Relaxed crystal structures

Cs2Na2HfTe4 (C222), relaxed in r2SCAN+rVV10:
{"group": "C222", "cell": {"a": 7.179, "b": 15.017, "c": 7.091}, "sites": [["Cs", "4k", 0.25, 0.25, 0.2661], ["Na", "2a", 0, 0, 0], ["Na", "2c", 0.5, 0, 0.5], ["Hf", "2b", 0, 0.5, 0], ["Te", "8l", 0.2169, 0.3907, 0.7833]]}

CsLiBeTe2 (Cmme), relaxed in r2SCAN+rVV10:
{"group": "Cmme", "cell": {"a": 6.21, "b": 15.135, "c": 6.261}, "sites": [["Be", "4a", 0.25, 0, 0], ["Li", "4b", 0.25, 0, 0.5], ["Cs", "4g", 0, 0.25, 0.7349], ["Te", "8m", 0, 0.0945, 0.2157]]}

Cs2CaHfTe4 (I-42m), relaxed in r2SCAN+rVV10:
{"group": "I-42m", "cell": {"a": 9.194, "c": 7.802}, "sites": [["Hf", "2a", 0, 0, 0], ["Ca", "2b", 0, 0, 0.5], ["Cs", "4c", 0, 0.5, 0], ["Te", "8i", 0.1662, 0.1662, 0.2163]]}

Cs2Na2HfTe4 (C222), relaxed in HSE06:
{"group": "C222", "cell": {"a": 7.319, "b": 15.388, "c": 7.252}, "sites": [["Cs", "4k", 0.25, 0.25, 0.2505], ["Na", "2a", 0, 0, 0], ["Na", "2c", 0.5, 0, 0.5], ["Hf", "2b", 0, 0.5, 0], ["Te", "8l", 0.2119, 0.3933, 0.7871]]}

Cs2Na3ScTe4 (C222), relaxed in r2SCAN+rVV10:
{"group": "C222", "cell": {"a": 7.037, "b": 15.487, "c": 7.015}, "sites": [["Cs", "4k", 0.25, 0.25, 0.2551], ["Na", "2a", 0, 0, 0], ["Na", "2c", 0.5, 0, 0.5], ["Na", "2d", 0, 0, 0.5], ["Sc", "2b", 0, 0.5, 0], ["Te", "8l", 0.2274, 0.3919, 0.7728]]}

Cs2Li2HfTe4 (C222), relaxed in r2SCAN+rVV10:
{"group": "C222", "cell": {"a": 6.691, "b": 14.923, "c": 6.681}, "sites": [["Cs", "4k", 0.25, 0.25, 0.2625], ["Li", "2a", 0, 0, 0], ["Li", "2c", 0.5, 0, 0.5], ["Hf", "2b", 0, 0.5, 0], ["Te", "8l", 0.2387, 0.3983, 0.7627]]}
